Relaxed structures: Im-3m Na(100) on I4/mmm NbGa3(001)

4 cells of Na(100) on 5 of NbGa3(001), with [010] along [120]; the film is strained by +1.0% and +1.0% in the plane and −0.7% along its normal. The learned potential PET-MAD placed the film on the substrate, for up to three pairs of terminations. DFT then relaxed up to 6 Å on each side of the interface, with the rest of the substrate held and the rest of the film rigid, and the same atoms of each slab alone.

The interface (Ga45Na24Nb15), relaxed in r2SCAN+rVV10:
84
Lattice="3.7789 7.5579 0 -7.5579 3.7789 0 0 0 38.4" pbc="T T F"
Ga -5.673 3.784 7.344
Ga -1.894 3.784 7.344
Ga 1.885 3.784 7.344
Ga -1.894 7.563 7.344
Ga 1.885 7.563 7.344
Ga -3.778 1.897 7.357
Ga 0.001 1.897 7.357
Ga -3.778 5.676 7.357
Ga 0.001 5.676 7.357
Ga -3.778 9.454 7.357
Ga -1.884 1.889 9.517
Ga -5.662 5.668 9.517
Ga -1.884 5.668 9.517
Ga 1.895 5.668 9.517
Ga -1.884 9.447 9.517
Nb -7.555 3.777 9.678
Nb -3.776 3.777 9.678
Nb 0.003 3.777 9.678
Nb -3.776 7.556 9.678
Nb 0.003 7.556 9.678
Ga -3.776 1.89 11.777
Ga 0.003 1.89 11.777
Ga -5.667 3.781 11.777
Ga -1.888 3.781 11.777
Ga 1.891 3.781 11.777
Ga -3.776 5.668 11.777
Ga 0.003 5.668 11.777
Ga -1.888 7.56 11.777
Ga 1.891 7.56 11.777
Ga -3.776 9.447 11.777
Nb -1.886 1.889 13.971
Ga -7.556 3.779 14.009
Ga -3.774 3.778 14.009
Ga 0.003 3.776 14.012
Nb -5.666 5.667 13.968
Nb -1.883 5.667 13.97
Nb 1.89 5.669 13.97
Ga -3.776 7.557 13.998
Ga 0.003 7.56 14.012
Nb -1.885 9.448 13.968
Ga -3.773 1.892 16.209
Ga 0.003 1.885 16.209
Ga -5.664 3.778 16.196
Ga -1.878 3.767 16.207
Ga -3.768 5.664 16.184
Ga 0.004 5.668 16.201
Ga -5.668 7.551 16.193
Ga -1.881 7.564 16.192
Ga 1.887 7.569 16.208
Ga -3.781 9.451 16.184
Nb -3.775 7.557 18.227
Nb -3.763 3.779 18.256
Nb 0.011 3.759 18.286
Nb 0 7.578 18.286
Nb 3.772 7.557 18.258
Ga -1.873 5.654 18.625
Ga 1.882 5.682 18.629
Ga -5.631 5.66 18.685
Ga -1.919 9.455 18.684
Ga -1.885 1.89 18.865
Na -2.11 7.266 21.069
Na -5.422 7.846 21.074
Na 0.503 1.127 21.183
Na -4.268 2.656 21.173
Na -1.304 4.07 21.442
Na 1.326 7.264 21.448
Na -4.413 5.517 23.377
Na -3.085 9.574 23.381
Na 1.534 4.686 24.727
Na -1.457 6.615 24.717
Na -0.181 1.203 24.796
Na -3.5 2.53 24.762
Na -0.903 3.76 27.172
Na -4.682 5.65 27.172
Na 0.986 7.539 27.172
Na -2.793 9.429 27.172
Na 0.045 0.93 29.209
Na -3.734 2.819 29.209
Na 1.935 4.709 29.209
Na -1.844 6.598 29.209
Na -0.893 3.765 31.336
Na -4.672 5.655 31.336
Na 0.997 7.544 31.336
Na -2.782 9.434 31.336

The strained slab of Im-3m Na(100) alone (Na24), relaxed in r2SCAN+rVV10:
24
Lattice="3.7789 7.5579 0 -7.5579 3.7789 0 0 0 24" pbc="T T F"
Na 0.057 0.922 6.568
Na -3.724 2.809 6.57
Na 1.948 4.7 6.566
Na -1.833 6.587 6.566
Na -0.887 3.756 8.683
Na -4.669 5.645 8.683
Na 0.999 7.53 8.683
Na -2.779 9.421 8.683
Na 0.053 0.919 10.835
Na -3.724 2.809 10.833
Na 1.945 4.698 10.838
Na -1.836 6.588 10.837
Na -0.891 3.753 13.024
Na -4.67 5.643 13.024
Na 0.998 7.532 13.024
Na -2.781 9.421 13.024
Na 0.057 0.922 15.061
Na -3.722 2.812 15.061
Na 1.946 4.701 15.061
Na -1.833 6.591 15.061
Na -0.881 3.758 17.188
Na -4.66 5.647 17.188
Na 1.009 7.537 17.188
Na -2.77 9.426 17.188

The interface (Ga45Na24Nb15), relaxed in r2SCAN+rVV10:
84
Lattice="3.7789 7.5579 0 -7.5579 3.7789 0 0 0 38.4" pbc="T T F"
Ga -3.77 3.772 7.374
Ga 0.009 3.772 7.374
Ga -3.77 7.551 7.374
Ga 0.009 7.551 7.374
Ga -3.77 11.33 7.374
Nb -1.885 1.888 7.849
Nb -5.664 5.667 7.849
Nb -1.885 5.667 7.849
Nb 1.894 5.667 7.849
Nb -1.885 9.446 7.849
Ga -3.775 1.89 9.884
Ga 0.004 1.89 9.884
Ga -5.664 3.778 9.883
Ga -1.885 3.778 9.883
Ga -3.775 5.669 9.884
Ga 0.004 5.669 9.884
Ga -5.664 7.557 9.883
Ga -1.885 7.557 9.883
Ga 1.894 7.557 9.883
Ga -3.775 9.448 9.884
Ga -1.886 1.888 11.999
Ga -5.665 5.667 11.999
Ga -1.886 5.667 11.999
Ga 1.893 5.667 11.999
Ga -1.886 9.446 11.999
Nb -7.556 3.778 12.137
Nb -3.777 3.778 12.137
Nb 0.002 3.778 12.137
Nb -3.777 7.557 12.137
Nb 0.002 7.557 12.137
Ga -3.776 1.889 14.279
Ga 0.003 1.897 14.297
Ga -5.671 3.778 14.286
Ga -1.88 3.782 14.293
Ga -3.779 5.675 14.295
Ga 0.005 5.66 14.295
Ga -5.666 7.557 14.304
Ga -1.894 7.553 14.292
Ga 1.897 7.557 14.286
Ga -3.777 9.439 14.297
Nb -1.885 1.897 16.453
Ga -3.783 3.788 16.517
Nb -5.68 5.68 16.477
Nb -1.887 5.668 16.47
Nb 1.906 5.655 16.476
Ga 0.009 7.547 16.517
Nb -1.888 9.439 16.452
Ga -7.555 3.778 16.552
Ga -3.78 7.55 16.647
Ga 0.006 3.786 16.651
Ga -3.775 1.889 18.569
Ga -5.686 3.803 18.635
Ga 1.913 7.53 18.635
Ga -0.037 1.908 18.738
Ga -1.937 3.805 18.743
Ga -3.809 5.638 18.68
Ga 0.035 5.699 18.685
Ga -1.836 7.532 18.738
Ga -3.734 9.427 18.735
Ga -5.663 7.556 18.971
Na -2.11 1.648 21.006
Na -1.657 9.681 21.008
Na -0.388 4.381 21.216
Na -3.357 6.926 21.218
Na -6.143 5.323 21.353
Na 2.389 6 21.353
Na -3.118 3.936 23.247
Na -0.606 7.382 23.23
Na -1.462 0.979 24.62
Na -2.248 10.334 24.628
Na 0.269 4.451 24.747
Na -3.965 6.87 24.759
Na -2.796 3.77 27.102
Na -6.575 5.66 27.102
Na -0.906 7.549 27.102
Na -4.685 9.439 27.102
Na -1.848 0.94 29.138
Na -5.626 2.829 29.138
Na 0.042 4.719 29.138
Na -3.737 6.608 29.138
Na -2.785 3.775 31.266
Na -6.564 5.665 31.266
Na -0.896 7.554 31.266
Na -4.675 9.444 31.266
